Relaxed structures from a DFT study of Ru(EtCp)(dmpd) adsorbed on Ru(0001) precovered with 1.3 dmpd per nm²

They can include metastable forms and reference structures, such as a clean host or a free molecule. Learned potentials proposed many of the starting structures, and made any amorphous part.

A slab (C28H42Ru101), relaxed in rev-vdW-DF2 with the first 50 atoms held:
171
Lattice="13.5531 0 0 -6.7765 11.7373 0 0 0 30" pbc="T T F"
Ru 0 1.565 6
Ru 2.711 1.565 6
Ru 5.421 1.565 6
Ru 8.132 1.565 6
Ru 10.842 1.565 6
Ru -1.355 3.912 6
Ru 1.355 3.912 6
Ru 4.066 3.912 6
Ru 6.777 3.912 6
Ru 9.487 3.912 6
Ru -2.711 6.26 6
Ru 0 6.26 6
Ru 2.711 6.26 6
Ru 5.421 6.26 6
Ru 8.132 6.26 6
Ru -4.066 8.607 6
Ru -1.355 8.607 6
Ru 1.355 8.607 6
Ru 4.066 8.607 6
Ru 6.776 8.607 6
Ru -5.421 10.955 6
Ru -2.711 10.955 6
Ru 0 10.955 6
Ru 2.711 10.955 6
Ru 5.421 10.955 6
Ru 1.355 0.782 8.138
Ru 4.066 0.782 8.138
Ru 6.777 0.782 8.138
Ru 9.487 0.782 8.138
Ru 12.198 0.782 8.138
Ru 0 3.13 8.138
Ru 2.711 3.13 8.138
Ru 5.421 3.13 8.138
Ru 8.132 3.13 8.138
Ru 10.843 3.13 8.138
Ru -1.355 5.477 8.138
Ru 1.355 5.477 8.138
Ru 4.066 5.477 8.138
Ru 6.777 5.477 8.138
Ru 9.487 5.477 8.138
Ru -2.711 7.825 8.138
Ru 0 7.825 8.138
Ru 2.711 7.825 8.138
Ru 5.421 7.825 8.138
Ru 8.132 7.825 8.138
Ru -4.066 10.172 8.138
Ru -1.355 10.172 8.138
Ru 1.355 10.172 8.138
Ru 4.066 10.172 8.138
Ru 6.777 10.172 8.138
Ru 4.069 3.906 10.249
Ru 0 1.565 10.275
Ru 2.707 1.573 10.261
Ru 5.417 1.567 10.272
Ru 8.136 1.561 10.287
Ru 10.844 1.563 10.284
Ru -1.352 3.911 10.278
Ru 1.359 3.913 10.269
Ru 6.779 3.913 10.284
Ru 9.49 3.912 10.27
Ru -2.712 6.264 10.257
Ru 0.005 6.262 10.281
Ru 2.711 6.261 10.275
Ru 5.422 6.26 10.269
Ru 8.135 6.252 10.272
Ru -4.067 8.598 10.284
Ru -1.353 8.601 10.286
Ru 1.352 8.604 10.281
Ru 4.064 8.615 10.283
Ru 6.774 8.605 10.27
Ru -5.426 10.947 10.264
Ru -2.713 10.953 10.271
Ru -0.006 10.952 10.268
Ru 2.71 10.954 10.284
Ru 5.414 10.955 10.277
Ru 1.324 0.755 12.348
Ru 6.773 0.792 12.32
Ru 12.226 0.794 12.324
Ru -0.012 3.104 12.323
Ru 5.469 3.124 12.342
Ru 8.093 3.102 12.327
Ru 6.744 5.459 12.349
Ru -0.009 7.818 12.337
Ru 2.715 7.831 12.322
Ru 5.396 7.829 12.339
Ru -1.348 10.142 12.325
Ru -4.067 10.166 12.336
Ru 6.753 10.184 12.328
Ru 4.072 0.752 12.406
Ru 9.489 0.801 12.369
Ru 10.879 3.119 12.357
Ru 2.671 3.151 12.439
Ru 9.488 5.423 12.447
Ru -1.327 5.459 12.361
Ru 1.347 5.508 12.354
Ru 4.042 5.495 12.355
Ru -2.678 7.859 12.355
Ru 8.102 7.85 12.426
Ru 1.335 10.154 12.373
Ru 4.093 10.171 12.353
C 2.808 4.681 14.133
C -2.696 4.757 14.141
C 6.95 6.984 14.15
C 2.805 0.189 14.164
H 1.78 0.644 14.318
H 8.839 0.618 14.346
H 6.838 5.86 14.295
H 1.168 10.855 14.335
C 3.893 2.457 14.357
H 3.811 5.18 14.358
H -1.766 5.372 14.375
C 9.462 6.798 14.368
C 3.961 1.007 14.527
H 4.877 2.976 14.497
H 11.01 3.729 14.544
H -3.156 7.394 14.523
C 8.23 7.57 14.547
C 2.716 3.278 14.563
H 1.995 5.315 14.552
C 9.589 5.368 14.569
H 6.059 7.475 14.593
H -3.968 10.911 14.596
H 3.031 7.453 14.75
H 12.656 0.812 14.875
C 9.611 0.793 15.132
H 8.379 3.635 15.095
C 1.396 10.047 15.069
H 6.007 0.931 15.238
H 0.644 3.312 15.181
H -1.594 11.091 15.205
H 0.535 9.405 15.277
C 2.685 9.484 15.326
H 7.481 9.479 15.255
C 3.89 10.268 15.328
C 5.039 0.428 15.408
H 9.722 1.849 15.387
C 3.973 11.701 15.378
C 1.62 2.946 15.547
C 8.724 4.589 15.533
C 8.23 8.716 15.527
H -4.334 9.194 15.57
H 4.799 9.733 15.622
C 2.808 8.028 15.678
C 12.059 0.581 15.785
H 1.528 1.875 15.758
H 7.839 5.152 15.853
H 1.865 7.637 16.086
H 11.898 1.531 16.316
H 9.313 4.356 16.44
H 3.627 7.838 16.39
H 5.882 11.644 16.417
H 4.774 0.551 16.477
H 1.834 3.454 16.506
H 7.998 8.346 16.545
Ru 2.376 11.113 16.72
H 7.361 1.401 17.874
H -0.209 10.562 18.029
C 7.986 0.557 18.157
C 0.787 10.934 18.257
C 9.382 0.603 18.505
H 10.001 1.498 18.543
C 1.906 10.142 18.665
H 1.902 9.065 18.822
C 3.046 11.005 18.817
H 5.159 11.286 18.907
H 4.642 9.597 18.975
C 4.397 10.611 19.331
C 4.466 10.653 20.865
H 5.464 10.364 21.223
H 4.246 11.663 21.24
H 3.731 9.965 21.308

A slab (C28H42Ru101), relaxed in rev-vdW-DF2 with the first 50 atoms held:
171
Lattice="13.5531 0 0 -6.7765 11.7373 0 0 0 30" pbc="T T F"
Ru 0 1.565 6
Ru 2.711 1.565 6
Ru 5.421 1.565 6
Ru 8.132 1.565 6
Ru 10.842 1.565 6
Ru -1.355 3.912 6
Ru 1.355 3.912 6
Ru 4.066 3.912 6
Ru 6.777 3.912 6
Ru 9.487 3.912 6
Ru -2.711 6.26 6
Ru 0 6.26 6
Ru 2.711 6.26 6
Ru 5.421 6.26 6
Ru 8.132 6.26 6
Ru -4.066 8.607 6
Ru -1.355 8.607 6
Ru 1.355 8.607 6
Ru 4.066 8.607 6
Ru 6.776 8.607 6
Ru -5.421 10.955 6
Ru -2.711 10.955 6
Ru 0 10.955 6
Ru 2.711 10.955 6
Ru 5.421 10.955 6
Ru 1.355 0.782 8.138
Ru 4.066 0.782 8.138
Ru 6.777 0.782 8.138
Ru 9.487 0.782 8.138
Ru 12.198 0.782 8.138
Ru 0 3.13 8.138
Ru 2.711 3.13 8.138
Ru 5.421 3.13 8.138
Ru 8.132 3.13 8.138
Ru 10.843 3.13 8.138
Ru -1.355 5.477 8.138
Ru 1.355 5.477 8.138
Ru 4.066 5.477 8.138
Ru 6.777 5.477 8.138
Ru 9.487 5.477 8.138
Ru -2.711 7.825 8.138
Ru 0 7.825 8.138
Ru 2.711 7.825 8.138
Ru 5.421 7.825 8.138
Ru 8.132 7.825 8.138
Ru -4.066 10.172 8.138
Ru -1.355 10.172 8.138
Ru 1.355 10.172 8.138
Ru 4.066 10.172 8.138
Ru 6.777 10.172 8.138
Ru 4.069 3.907 10.249
Ru -0.001 1.565 10.274
Ru 2.706 1.573 10.261
Ru 5.416 1.567 10.272
Ru 8.135 1.561 10.286
Ru 10.844 1.563 10.285
Ru -1.352 3.911 10.278
Ru 1.359 3.914 10.269
Ru 6.779 3.913 10.284
Ru 9.49 3.912 10.27
Ru -2.712 6.264 10.257
Ru 0.005 6.262 10.281
Ru 2.711 6.261 10.275
Ru 5.422 6.26 10.269
Ru 8.135 6.252 10.272
Ru -4.067 8.598 10.284
Ru -1.353 8.601 10.285
Ru 1.352 8.604 10.281
Ru 4.064 8.615 10.283
Ru 6.774 8.605 10.27
Ru -5.426 10.947 10.264
Ru -2.713 10.953 10.271
Ru -0.006 10.952 10.268
Ru 2.71 10.954 10.284
Ru 5.413 10.956 10.277
Ru 1.323 0.755 12.348
Ru 6.772 0.792 12.32
Ru 12.225 0.794 12.325
Ru -0.012 3.104 12.323
Ru 5.469 3.124 12.341
Ru 8.092 3.102 12.327
Ru 6.743 5.46 12.349
Ru -0.009 7.818 12.337
Ru 2.715 7.832 12.322
Ru 5.395 7.829 12.34
Ru -1.348 10.142 12.325
Ru -4.067 10.166 12.336
Ru 6.752 10.185 12.328
Ru 4.071 0.752 12.406
Ru 9.489 0.801 12.369
Ru 10.878 3.119 12.357
Ru 2.67 3.151 12.439
Ru 9.488 5.423 12.447
Ru -1.327 5.459 12.361
Ru 1.347 5.509 12.354
Ru 4.041 5.496 12.355
Ru -2.678 7.859 12.355
Ru 8.102 7.851 12.426
Ru 1.335 10.153 12.372
Ru 4.092 10.171 12.352
C 2.806 4.684 14.134
C -2.698 4.759 14.141
C 6.949 6.986 14.149
C 2.802 0.19 14.163
H 1.776 0.644 14.317
H 8.826 0.615 14.338
H 6.837 5.862 14.295
H 1.159 10.853 14.329
C 3.889 2.459 14.357
H 3.809 5.182 14.36
H -1.768 5.374 14.375
C 9.46 6.801 14.368
C 3.958 1.009 14.527
H 4.873 2.978 14.497
H 11.008 3.731 14.544
H -3.158 7.397 14.523
C 8.229 7.572 14.547
C 2.713 3.28 14.562
H 1.993 5.318 14.552
C 9.588 5.371 14.569
H 6.057 7.477 14.592
H -3.97 10.912 14.595
H 3.021 7.457 14.762
H 12.636 0.828 14.896
C 9.592 0.797 15.13
H 8.368 3.644 15.093
C 1.385 10.045 15.064
H 6.003 0.934 15.238
H 0.64 3.316 15.179
H -1.598 11.093 15.206
H 0.526 9.401 15.267
C 2.675 9.489 15.334
H 7.478 9.481 15.256
C 3.877 10.278 15.346
C 5.035 0.431 15.408
H 9.695 1.855 15.38
C 3.954 11.711 15.389
C 1.615 2.948 15.545
C 8.722 4.593 15.534
C 8.227 8.718 15.528
H -4.337 9.197 15.572
H 4.785 9.747 15.648
C 2.8 8.034 15.689
C 12.035 0.597 15.803
H 1.522 1.876 15.753
H 7.842 5.16 15.86
H 1.858 7.643 16.099
H 11.866 1.549 16.329
H 9.313 4.351 16.437
H 3.62 7.847 16.4
H 5.856 11.666 16.441
H 4.769 0.554 16.478
H 1.829 3.454 16.506
H 7.995 8.347 16.545
Ru 2.345 11.123 16.718
H 7.297 1.405 17.828
H -0.252 10.559 17.995
C 7.925 0.569 18.127
C 0.737 10.943 18.235
C 9.316 0.63 18.494
H 9.927 1.531 18.532
C 1.857 10.166 18.667
H 1.86 9.09 18.836
C 2.987 11.04 18.826
H 5.099 11.327 18.927
H 4.585 9.64 19.038
C 4.335 10.663 19.363
C 4.388 10.749 20.895
H 10.937 0.032 21.238
H 5.385 10.476 21.271
H 3.652 10.072 21.351

A slab (C28H42Ru101), relaxed in rev-vdW-DF2 with the first 50 atoms held:
171
Lattice="13.5531 0 0 -6.7765 11.7373 0 0 0 30" pbc="T T F"
Ru 0 1.565 6
Ru 2.711 1.565 6
Ru 5.421 1.565 6
Ru 8.132 1.565 6
Ru 10.842 1.565 6
Ru -1.355 3.912 6
Ru 1.355 3.912 6
Ru 4.066 3.912 6
Ru 6.777 3.912 6
Ru 9.487 3.912 6
Ru -2.711 6.26 6
Ru 0 6.26 6
Ru 2.711 6.26 6
Ru 5.421 6.26 6
Ru 8.132 6.26 6
Ru -4.066 8.607 6
Ru -1.355 8.607 6
Ru 1.355 8.607 6
Ru 4.066 8.607 6
Ru 6.776 8.607 6
Ru -5.421 10.955 6
Ru -2.711 10.955 6
Ru 0 10.955 6
Ru 2.711 10.955 6
Ru 5.421 10.955 6
Ru 1.355 0.782 8.138
Ru 4.066 0.782 8.138
Ru 6.777 0.782 8.138
Ru 9.487 0.782 8.138
Ru 12.198 0.782 8.138
Ru 0 3.13 8.138
Ru 2.711 3.13 8.138
Ru 5.421 3.13 8.138
Ru 8.132 3.13 8.138
Ru 10.843 3.13 8.138
Ru -1.355 5.477 8.138
Ru 1.355 5.477 8.138
Ru 4.066 5.477 8.138
Ru 6.777 5.477 8.138
Ru 9.487 5.477 8.138
Ru -2.711 7.825 8.138
Ru 0 7.825 8.138
Ru 2.711 7.825 8.138
Ru 5.421 7.825 8.138
Ru 8.132 7.825 8.138
Ru -4.066 10.172 8.138
Ru -1.355 10.172 8.138
Ru 1.355 10.172 8.138
Ru 4.066 10.172 8.138
Ru 6.777 10.172 8.138
Ru 2.714 1.568 10.223
Ru 10.845 1.554 10.235
Ru -4.06 8.606 10.248
Ru 0.001 1.56 10.262
Ru 5.431 1.569 10.277
Ru 8.132 1.57 10.28
Ru -1.359 3.914 10.27
Ru 1.364 3.906 10.275
Ru 4.059 3.912 10.277
Ru 6.767 3.912 10.251
Ru 9.495 3.903 10.26
Ru -2.706 6.258 10.274
Ru -0.002 6.256 10.275
Ru 2.71 6.272 10.271
Ru 5.413 6.267 10.264
Ru 8.128 6.255 10.291
Ru -1.356 8.603 10.284
Ru 1.36 8.608 10.286
Ru 4.06 8.605 10.283
Ru 6.777 8.612 10.279
Ru -2.718 10.944 10.286
Ru 2.708 10.946 10.289
Ru -5.413 10.967 10.263
Ru 0.001 10.954 10.284
Ru 5.422 10.953 10.282
Ru 6.762 0.75 12.327
Ru 4.1 0.785 12.341
Ru 9.495 0.777 12.347
Ru 12.201 0.779 12.325
Ru 0 3.147 12.311
Ru 2.713 3.149 12.342
Ru 1.352 5.442 12.32
Ru -1.341 5.482 12.321
Ru 4.029 5.49 12.316
Ru 9.505 5.467 12.338
Ru 5.427 7.822 12.33
Ru -1.34 10.2 12.325
Ru 4.1 10.161 12.328
Ru 6.741 10.179 12.342
Ru 1.338 0.813 12.436
Ru 5.395 3.137 12.361
Ru 10.886 3.132 12.435
Ru 6.734 5.523 12.363
Ru -2.694 7.785 12.363
Ru -0.008 7.801 12.361
Ru 2.738 7.813 12.357
Ru 8.111 7.798 12.356
Ru 1.359 10.191 12.372
Ru 8.088 3.13 12.456
Ru -4.037 10.133 12.477
C 2.68 1.321 14.134
C 6.689 4.031 14.086
C -4.092 8.557 14.102
C 10.619 1.831 14.201
H 3.725 0.868 14.262
H 9.701 1.167 14.303
C 9.145 3.881 14.309
H 6.716 5.159 14.32
H 8.47 8.04 14.347
H 9.18 5.007 14.413
H -0.131 8.345 14.376
H 0.685 9.902 14.382
C -5.147 10.765 14.364
C 1.556 0.482 14.547
C 10.45 3.243 14.531
H 5.713 3.641 14.48
H -3.257 7.893 14.456
H 7.42 10.251 14.507
H 2.695 2.333 14.587
C 7.852 3.282 14.573
C -3.978 9.939 14.586
H 11.478 1.329 14.671
H 1.713 4.972 14.796
H 4.507 10.232 14.785
C 0.135 7.577 15.14
C 1.465 10.098 15.153
H 6.848 1.488 15.25
H -1.115 3.58 15.325
H -2.161 5.015 15.315
C 1.447 7.04 15.337
C 2.622 7.871 15.283
C 2.644 9.31 15.346
H -1.927 9.802 15.277
H 0.378 2.081 15.396
H -0.702 6.912 15.374
H 1.543 11.156 15.412
H 13.179 0.462 15.511
C -2.148 3.924 15.478
H 3.564 7.374 15.53
C 0.578 1.013 15.561
C 7.615 2.203 15.596
C -2.884 10.268 15.567
C 1.621 5.594 15.714
C 3.94 9.979 15.712
H -2.717 11.346 15.684
H 8.528 1.645 15.84
H 3.755 10.921 16.25
H 0.742 5.228 16.265
H 2.527 5.431 16.317
H 4.588 9.33 16.321
H 7.252 2.666 16.533
H 11.118 3.73 16.531
H 0.981 0.888 16.585
H -3.167 9.869 16.561
Ru 1.135 8.643 16.748
H -0.691 11.546 17.351
H 7.697 0.297 17.883
H -1.516 8.931 17.991
C -0.459 8.889 18.243
C 0.031 11.455 18.178
C 0.416 10.017 18.349
H -0.091 6.684 18.546
C 0.298 7.7 18.533
C 1.714 9.523 18.708
C 1.646 8.096 18.821
H 2.599 10.138 18.861
H 2.463 7.435 19.099
H 5.939 1.365 19.316
C 6.207 0.309 19.461
H -1.479 11.501 19.756
H 6.92 0.248 20.296

A slab (C28H42Ru101), relaxed in rev-vdW-DF2 with the first 50 atoms held:
171
Lattice="13.5531 0 0 -6.7765 11.7373 0 0 0 30" pbc="T T F"
Ru 0 1.565 6
Ru 2.711 1.565 6
Ru 5.421 1.565 6
Ru 8.132 1.565 6
Ru 10.842 1.565 6
Ru -1.355 3.912 6
Ru 1.355 3.912 6
Ru 4.066 3.912 6
Ru 6.777 3.912 6
Ru 9.487 3.912 6
Ru -2.711 6.26 6
Ru 0 6.26 6
Ru 2.711 6.26 6
Ru 5.421 6.26 6
Ru 8.132 6.26 6
Ru -4.066 8.607 6
Ru -1.355 8.607 6
Ru 1.355 8.607 6
Ru 4.066 8.607 6
Ru 6.776 8.607 6
Ru -5.421 10.955 6
Ru -2.711 10.955 6
Ru 0 10.955 6
Ru 2.711 10.955 6
Ru 5.421 10.955 6
Ru 1.355 0.782 8.138
Ru 4.066 0.782 8.138
Ru 6.777 0.782 8.138
Ru 9.487 0.782 8.138
Ru 12.198 0.782 8.138
Ru 0 3.13 8.138
Ru 2.711 3.13 8.138
Ru 5.421 3.13 8.138
Ru 8.132 3.13 8.138
Ru 10.843 3.13 8.138
Ru -1.355 5.477 8.138
Ru 1.355 5.477 8.138
Ru 4.066 5.477 8.138
Ru 6.777 5.477 8.138
Ru 9.487 5.477 8.138
Ru -2.711 7.825 8.138
Ru 0 7.825 8.138
Ru 2.711 7.825 8.138
Ru 5.421 7.825 8.138
Ru 8.132 7.825 8.138
Ru -4.066 10.172 8.138
Ru -1.355 10.172 8.138
Ru 1.355 10.172 8.138
Ru 4.066 10.172 8.138
Ru 6.777 10.172 8.138
Ru -0.012 1.563 10.272
Ru 2.716 1.557 10.275
Ru 5.427 1.56 10.261
Ru 8.129 1.556 10.271
Ru 10.842 1.565 10.281
Ru -1.354 3.908 10.277
Ru 1.346 3.905 10.273
Ru 4.071 3.904 10.268
Ru 6.769 3.91 10.276
Ru 9.488 3.911 10.28
Ru -2.706 6.25 10.266
Ru -0.004 6.262 10.27
Ru 2.705 6.266 10.255
Ru 5.422 6.264 10.27
Ru 8.129 6.254 10.264
Ru -4.069 8.602 10.267
Ru -1.353 8.604 10.275
Ru 1.36 8.605 10.281
Ru 4.075 8.598 10.264
Ru 6.78 8.601 10.289
Ru -5.424 10.949 10.256
Ru -2.703 10.956 10.264
Ru 0 10.956 10.281
Ru 2.717 10.951 10.281
Ru 5.427 10.956 10.289
Ru 6.728 0.758 12.33
Ru 12.215 0.756 12.328
Ru -0.015 3.114 12.324
Ru 2.695 3.144 12.337
Ru 5.451 3.108 12.327
Ru 1.309 5.447 12.345
Ru -1.322 5.475 12.329
Ru 6.775 5.452 12.324
Ru 9.477 5.482 12.317
Ru -0.05 7.824 12.33
Ru 5.457 7.808 12.345
Ru -1.315 10.171 12.328
Ru 6.767 10.187 12.348
Ru 1.377 0.83 12.357
Ru 4.03 0.787 12.396
Ru 9.491 0.777 12.36
Ru 8.092 3.134 12.359
Ru 10.865 3.152 12.38
Ru 4.074 5.445 12.398
Ru -2.683 7.788 12.353
Ru 2.668 7.84 12.45
Ru -4.047 10.168 12.371
Ru 1.332 10.177 12.355
Ru 4.091 10.167 12.353
Ru 8.138 7.788 12.464
C 2.702 4.81 14.116
C 2.782 9.303 14.146
C 2.755 0.331 14.213
C -4.09 7.432 14.209
C 9.392 2.455 14.299
H 1.68 5.281 14.288
H -3.025 7.845 14.279
C -5.057 9.79 14.338
H 1.682 0.7 14.351
H 8.37 2.942 14.353
C 3.829 7.057 14.383
H 3.78 9.796 14.374
C 3.867 5.601 14.521
H 4.813 7.553 14.543
H 1.953 9.934 14.541
H 7.513 10.321 14.461
C -3.892 10.624 14.512
H 2.673 3.788 14.556
C 2.663 7.9 14.572
C 8.384 8.342 14.566
C 9.582 1.043 14.694
C 10.61 3.173 14.722
H 9.44 6.455 14.719
H 8.776 0.311 14.764
H 3.372 0.995 14.844
H 10.681 4.255 14.827
H 0.001 2.429 14.85
H -1.783 10.625 15.03
H 4.954 3.875 15.224
H 5.893 5.376 15.241
H 0.58 7.978 15.163
C 10.898 0.937 15.31
C 11.517 2.227 15.347
C 4.891 4.958 15.419
C -2.745 10.252 15.425
C 1.541 7.58 15.532
H 6.456 8.489 15.53
H 11.364 0.007 15.633
H -0.672 4.703 15.581
H 7.16 6.849 15.55
C 7.394 7.919 15.62
H -2.651 9.175 15.601
H 1.417 6.507 15.719
C -0.634 2.534 15.763
C -0.433 3.935 16.336
H -2.91 10.737 16.407
H -0.283 1.759 16.466
H 4.633 5.111 16.486
H 1.757 8.061 16.505
Ru 9.673 2.189 16.585
H 7.287 3.776 16.617
H 0.617 4.083 16.633
H 7.808 8.117 16.628
H 8.82 5.569 16.768
H -1.069 4.103 17.218
C 7.847 3.142 17.314
C 9.257 5.229 17.717
H 10.332 5.462 17.711
H 7.219 2.432 17.848
H 2.56 11.433 17.847
C 8.985 3.759 17.923
C 9.059 0.738 18.042
H 8.022 0.853 18.355
H 11.631 0.039 18.453
H 8.783 5.818 18.52
C 10.105 1.557 18.587
C 9.987 2.987 18.598
H 12.256 1.648 18.914
H 10.868 3.538 18.942
C 11.413 0.95 19.029
H 11.354 0.658 20.091

A slab (C28H42Ru101), relaxed in rev-vdW-DF2 with the first 50 atoms held:
171
Lattice="13.5531 0 0 -6.7765 11.7373 0 0 0 30" pbc="T T F"
Ru 0 1.565 6
Ru 2.711 1.565 6
Ru 5.421 1.565 6
Ru 8.132 1.565 6
Ru 10.842 1.565 6
Ru -1.355 3.912 6
Ru 1.355 3.912 6
Ru 4.066 3.912 6
Ru 6.777 3.912 6
Ru 9.487 3.912 6
Ru -2.711 6.26 6
Ru 0 6.26 6
Ru 2.711 6.26 6
Ru 5.421 6.26 6
Ru 8.132 6.26 6
Ru -4.066 8.607 6
Ru -1.355 8.607 6
Ru 1.355 8.607 6
Ru 4.066 8.607 6
Ru 6.776 8.607 6
Ru -5.421 10.955 6
Ru -2.711 10.955 6
Ru 0 10.955 6
Ru 2.711 10.955 6
Ru 5.421 10.955 6
Ru 1.355 0.782 8.138
Ru 4.066 0.782 8.138
Ru 6.777 0.782 8.138
Ru 9.487 0.782 8.138
Ru 12.198 0.782 8.138
Ru 0 3.13 8.138
Ru 2.711 3.13 8.138
Ru 5.421 3.13 8.138
Ru 8.132 3.13 8.138
Ru 10.843 3.13 8.138
Ru -1.355 5.477 8.138
Ru 1.355 5.477 8.138
Ru 4.066 5.477 8.138
Ru 6.777 5.477 8.138
Ru 9.487 5.477 8.138
Ru -2.711 7.825 8.138
Ru 0 7.825 8.138
Ru 2.711 7.825 8.138
Ru 5.421 7.825 8.138
Ru 8.132 7.825 8.138
Ru -4.066 10.172 8.138
Ru -1.355 10.172 8.138
Ru 1.355 10.172 8.138
Ru 4.066 10.172 8.138
Ru 6.777 10.172 8.138
Ru 4.072 3.917 10.229
Ru -2.706 10.953 10.248
Ru -0.009 1.565 10.266
Ru 2.715 1.574 10.265
Ru 5.41 1.557 10.275
Ru 8.126 1.557 10.274
Ru 10.845 1.56 10.268
Ru -1.363 3.914 10.28
Ru 1.358 3.903 10.276
Ru 6.786 3.916 10.277
Ru 9.482 3.915 10.267
Ru -2.705 6.254 10.254
Ru -0.003 6.26 10.291
Ru 2.712 6.255 10.273
Ru 5.418 6.26 10.282
Ru 8.129 6.264 10.275
Ru -4.068 8.606 10.273
Ru -1.347 8.608 10.278
Ru 1.358 8.603 10.275
Ru 4.065 8.608 10.274
Ru 6.772 8.606 10.275
Ru -0.005 10.946 10.275
Ru 2.717 10.947 10.286
Ru 5.418 10.95 10.278
Ru -5.422 10.955 10.284
Ru 9.48 0.745 12.348
Ru 1.304 0.79 12.341
Ru 6.797 0.765 12.324
Ru 12.233 0.764 12.332
Ru 0 3.12 12.326
Ru 5.448 3.131 12.341
Ru 8.101 3.094 12.344
Ru 1.325 5.483 12.333
Ru 4.06 5.495 12.349
Ru 6.753 5.482 12.322
Ru -2.707 7.814 12.343
Ru 0.02 7.828 12.342
Ru 2.701 7.822 12.336
Ru 5.413 7.808 12.335
Ru 1.355 10.169 12.337
Ru 4.064 10.165 12.344
Ru 6.775 10.172 12.336
Ru 2.695 3.146 12.436
Ru 10.843 3.09 12.42
Ru -1.304 5.475 12.352
Ru 9.439 5.501 12.444
Ru 8.132 7.852 12.353
Ru -1.317 10.136 12.363
Ru -4.084 10.169 12.352
Ru 4.097 0.746 12.48
C 4.044 3.699 14.12
C -4.007 7.04 14.129
C -2.741 10.93 14.103
C 9.525 2.528 14.155
H 8.491 2.982 14.292
H 5.09 3.251 14.26
H -3.741 10.424 14.341
C 2.996 1.409 14.388
C 10.598 4.81 14.365
H -2.998 7.523 14.354
H 2.011 0.901 14.541
C 10.661 3.359 14.543
H -1.97 5.322 14.516
H 8.74 7.696 14.537
H -1.911 10.261 14.457
C 4.164 0.573 14.59
H 9.516 1.516 14.606
C 2.924 2.865 14.554
H 4.056 4.72 14.559
C 9.43 5.641 14.565
H 5.675 8.081 14.648
H 6.416 9.739 14.718
H 7.344 5.7 15.14
H 2.657 10.976 15.084
H 6.242 0.453 15.178
H 4.258 7.093 15.242
H 11.908 1.746 15.271
H 1.688 4.468 15.331
H -0.919 3.372 15.388
H 6.185 11.402 15.42
C 5.294 0.891 15.536
H 1.003 2.829 15.514
C 11.696 2.806 15.483
C 1.933 3.415 15.544
C 8.307 5.315 15.52
C 5.058 7.79 15.517
C 6.189 10.325 15.623
H 5.444 1.968 15.681
H 8.2 4.242 15.716
H 1.876 8.559 15.939
C 2.781 10.6 16.1
H 5.072 0.45 16.526
H 11.351 2.897 16.532
H 8.505 5.814 16.488
H 2.34 3.348 16.572
C 2.349 9.318 16.562
Ru 4.552 9.48 16.744
C 5.636 7.601 16.815
C 6.671 9.937 16.915
H 10.588 0.538 17.209
C 3.39 11.271 17.219
H 5.944 5.561 17.441
H 4.243 6.06 17.391
C 6.464 8.609 17.41
H 0.088 0.218 17.649
C 5.257 6.4 17.648
H -5.178 11.028 17.65
C -6.264 10.958 17.839
C 2.671 9.204 17.949
H 6.778 8.425 18.444
C 3.318 10.414 18.37
H 2.47 8.336 18.574
H 5.293 6.612 18.727
H 7.143 10.708 18.9
H 4.546 11.542 19.689
C 3.753 10.778 19.76
H 5.088 9.099 20.113
H 2.907 11.268 20.277
C 4.239 9.6 20.602
H 3.446 8.851 20.742
H 4.559 9.934 21.599
